Relaxed surfaces of ZrNb2Fe9 (P3m1)

Miller indices refer to the conventional cell with roughly a = 4.9 Å, c = 7.9 Å. A slab's termination, or an adsorbate's site, needn't be the most stable one. Unless it was free, the lattice is the bulk crystal's, which may come from another functional.

A (0001) slab with F added as an adsorbate (1 F, 54 Fe, 12 Nb and 6 Zr atoms, net moment 128.1 μB), relaxed in r2SCAN with the first 36 atoms held:
73
Lattice="0 8.4416 0 -7.3106 4.2208 0 0 0 29.4451" pbc="T T F"
Fe 0 1.421 6.268
Fe -6.08 3.51 6.268
Fe -3.668 3.51 6.268
Fe -1.206 3.51 6.268
Fe -2.437 5.642 6.268
Fe -6.104 7.731 6.268
Fe -3.643 7.731 6.268
Fe -1.231 7.731 6.268
Fe -4.874 9.863 6.268
Nb -2.437 1.407 7.678
Nb -4.874 5.628 7.678
Nb 0 5.628 7.678
Fe 0 0 8.221
Fe -2.437 4.221 8.221
Fe -4.874 8.442 8.221
Nb -4.874 2.814 8.709
Nb 0 2.814 8.709
Nb -2.437 7.035 8.709
Fe -1.238 0.715 10.221
Fe -2.437 2.791 10.221
Fe -6.072 4.936 10.221
Fe -3.675 4.936 10.221
Fe -1.198 4.936 10.221
Fe -4.874 7.012 10.221
Fe 0 7.012 10.221
Fe -6.112 9.157 10.221
Fe -3.635 9.157 10.221
Zr -4.874 2.814 11.782
Zr 0 2.814 11.782
Zr -2.437 7.035 11.782
Fe 0 0 12.23
Fe -2.437 4.221 12.23
Fe -4.874 8.442 12.23
Fe -2.437 1.407 12.728
Fe -4.874 5.628 12.728
Fe 0 5.628 12.728
Fe 0 1.415 14.215
Fe -6.082 3.513 14.22
Fe -3.664 3.51 14.22
Fe -1.212 3.513 14.215
Fe -2.438 5.637 14.217
Fe -6.101 7.735 14.217
Fe -3.649 7.732 14.219
Fe -1.228 7.734 14.215
Fe -4.874 9.858 14.224
Nb 0.001 5.635 15.647
Nb -4.874 5.621 15.653
Nb -2.437 9.846 15.655
Fe -2.446 4.223 16.224
Fe -4.873 8.436 16.233
Fe 0 8.436 16.223
Nb -0.004 2.823 16.621
Nb -2.439 7.038 16.636
Nb -4.871 11.247 16.675
Fe -1.219 0.71 18.19
Fe -2.447 2.807 18.187
Fe -6.09 4.932 18.189
Fe -3.667 4.917 18.214
Fe -1.213 4.945 18.153
Fe -4.873 7.019 18.195
Fe -3.65 9.148 18.194
Fe -6.09 9.156 18.182
Fe -7.295 11.262 18.217
Zr -0.009 2.834 19.688
Zr -2.436 7.04 19.727
Zr -4.875 2.822 19.813
Fe -0.017 5.548 20.243
Fe -2.387 1.401 20.269
Fe -2.326 4.217 20.286
Fe -4.893 5.751 20.309
Fe -4.893 8.411 20.31
Fe -0.099 0.073 20.36
F -5.503 4.095 21.443

A (0001) slab with F added as an adsorbate (1 F, 54 Fe, 12 Nb and 6 Zr atoms, net moment 127.9 μB), relaxed in r2SCAN with the first 36 atoms held:
73
Lattice="0 8.4416 0 -7.3106 4.2208 0 0 0 29.4451" pbc="T T F"
Fe 0 1.421 6.268
Fe -6.08 3.51 6.268
Fe -3.668 3.51 6.268
Fe -1.206 3.51 6.268
Fe -2.437 5.642 6.268
Fe -6.104 7.731 6.268
Fe -3.643 7.731 6.268
Fe -1.231 7.731 6.268
Fe -4.874 9.863 6.268
Nb -2.437 1.407 7.678
Nb -4.874 5.628 7.678
Nb 0 5.628 7.678
Fe 0 0 8.221
Fe -2.437 4.221 8.221
Fe -4.874 8.442 8.221
Nb -4.874 2.814 8.709
Nb 0 2.814 8.709
Nb -2.437 7.035 8.709
Fe -1.238 0.715 10.221
Fe -2.437 2.791 10.221
Fe -6.072 4.936 10.221
Fe -3.675 4.936 10.221
Fe -1.198 4.936 10.221
Fe -4.874 7.012 10.221
Fe 0 7.012 10.221
Fe -6.112 9.157 10.221
Fe -3.635 9.157 10.221
Zr -4.874 2.814 11.782
Zr 0 2.814 11.782
Zr -2.437 7.035 11.782
Fe 0 0 12.23
Fe -2.437 4.221 12.23
Fe -4.874 8.442 12.23
Fe -2.437 1.407 12.728
Fe -4.874 5.628 12.728
Fe 0 5.628 12.728
Fe 0 1.418 14.221
Fe -6.084 3.512 14.215
Fe -3.662 3.511 14.217
Fe -1.209 3.513 14.222
Fe -2.438 5.635 14.218
Fe -6.102 7.734 14.222
Fe -3.649 7.732 14.217
Fe -1.227 7.733 14.215
Fe -4.873 9.856 14.218
Nb -2.43 1.405 15.648
Nb -4.881 5.626 15.648
Nb 0 5.632 15.651
Fe 0 0.006 16.224
Fe -2.435 4.213 16.229
Fe -4.876 8.434 16.229
Nb -2.44 7.03 16.631
Nb -4.871 11.251 16.631
Nb 0 2.82 16.672
Fe -1.218 0.71 18.206
Fe -2.425 2.809 18.208
Fe -6.093 4.931 18.206
Fe -3.67 4.925 18.166
Fe -1.21 4.927 18.182
Fe -4.885 7.03 18.208
Fe 0 7.033 18.188
Fe -6.1 9.147 18.182
Fe -3.641 9.146 18.166
Zr -2.428 7.03 19.712
Zr -4.883 11.251 19.712
Zr 0 2.809 19.814
Fe -2.476 4.287 20.298
Fe -4.726 5.576 20.277
Fe 0 5.66 20.256
Fe -4.835 8.508 20.298
Fe -2.584 9.797 20.277
Fe 0 8.336 20.353
F 0 1.564 21.511

A (0001) slab (54 Fe, 12 Nb and 6 Zr atoms, net moment 128.3 μB), relaxed in r2SCAN with the first 36 atoms held:
72
Lattice="0 8.4416 0 -7.3106 4.2208 0 0 0 29.4451" pbc="T T F"
Fe 0 1.421 6.268
Fe -6.08 3.51 6.268
Fe -3.668 3.51 6.268
Fe -1.206 3.51 6.268
Fe -2.437 5.642 6.268
Fe -6.104 7.731 6.268
Fe -3.643 7.731 6.268
Fe -1.231 7.731 6.268
Fe -4.874 9.863 6.268
Nb -2.437 1.407 7.678
Nb -4.874 5.628 7.678
Nb 0 5.628 7.678
Fe 0 0 8.221
Fe -2.437 4.221 8.221
Fe -4.874 8.442 8.221
Nb -4.874 2.814 8.709
Nb 0 2.814 8.709
Nb -2.437 7.035 8.709
Fe -1.238 0.715 10.221
Fe -2.437 2.791 10.221
Fe -6.072 4.936 10.221
Fe -3.675 4.936 10.221
Fe -1.198 4.936 10.221
Fe -4.874 7.012 10.221
Fe 0 7.012 10.221
Fe -6.112 9.157 10.221
Fe -3.635 9.157 10.221
Zr -4.874 2.814 11.782
Zr 0 2.814 11.782
Zr -2.437 7.035 11.782
Fe 0 0 12.23
Fe -2.437 4.221 12.23
Fe -4.874 8.442 12.23
Fe -2.437 1.407 12.728
Fe -4.874 5.628 12.728
Fe 0 5.628 12.728
Fe -0.001 1.414 14.218
Fe -3.663 3.51 14.218
Fe -1.212 3.51 14.218
Fe -2.438 5.635 14.218
Fe -6.1 7.731 14.218
Fe -3.649 7.731 14.218
Fe -1.227 7.731 14.218
Fe -4.875 9.856 14.218
Fe -6.085 11.951 14.218
Nb -4.874 5.625 15.648
Nb -0.001 5.625 15.647
Nb -2.438 9.846 15.647
Fe -2.437 4.218 16.232
Fe -4.874 8.439 16.231
Fe -0.001 8.439 16.232
Nb -0.001 2.811 16.643
Nb -2.438 7.032 16.642
Nb -4.875 11.253 16.642
Fe -2.438 2.805 18.197
Fe -6.088 4.925 18.197
Fe -3.661 4.925 18.197
Fe -1.214 4.925 18.197
Fe -4.874 7.026 18.198
Fe -0.001 7.026 18.197
Fe -6.098 9.146 18.197
Fe -3.651 9.146 18.197
Fe -1.224 9.145 18.198
Zr 0 2.811 19.729
Zr -2.437 7.031 19.73
Zr -4.875 11.254 19.731
Fe -2.438 4.218 20.325
Fe -4.874 5.624 20.288
Fe -4.873 8.441 20.324
Fe 0.001 8.438 20.326
Fe -7.31 9.847 20.285
Fe -2.439 9.846 20.285
